Relaxed crystal structures

GeTeS (P21/c), relaxed in r2SCAN+rVV10:
{"group": "P2_1/c", "cell": {"a": 7.355, "b": 7.754, "c": 6.82, "beta": 113.4}, "sites": [["Ge", "4e", 0.1378, 0.1294, 0.1484], ["Te", "4e", 0.2909, 0.0984, 0.5598], ["S", "4e", 0.1949, 0.6199, 0.5152]]}

SnSeS (P21/c), relaxed in r2SCAN+rVV10:
{"group": "P2_1/c", "cell": {"a": 6.328, "b": 8.654, "c": 6.578, "beta": 102.45}, "sites": [["Sn", "4e", 0.1382, 0.1316, 0.1518], ["Se", "4e", 0.2793, 0.1143, 0.5419], ["S", "4e", 0.2443, 0.6094, 0.5121]]}

SnTeS (P21/c), relaxed in r2SCAN+rVV10:
{"group": "P2_1/c", "cell": {"a": 7.392, "b": 8.075, "c": 7.196, "beta": 112.29}, "sites": [["Sn", "4e", 0.1456, 0.1325, 0.1646], ["Te", "4e", 0.2955, 0.0805, 0.5736], ["S", "4e", 0.2099, 0.6166, 0.5087]]}

GeSeS (P21/c), relaxed in r2SCAN+rVV10:
{"group": "P2_1/c", "cell": {"a": 6.699, "b": 7.763, "c": 6.341, "beta": 108.53}, "sites": [["Ge", "4e", 0.1351, 0.1341, 0.1403], ["Se", "4e", 0.2777, 0.1169, 0.5315], ["S", "4e", 0.2152, 0.6169, 0.5133]]}
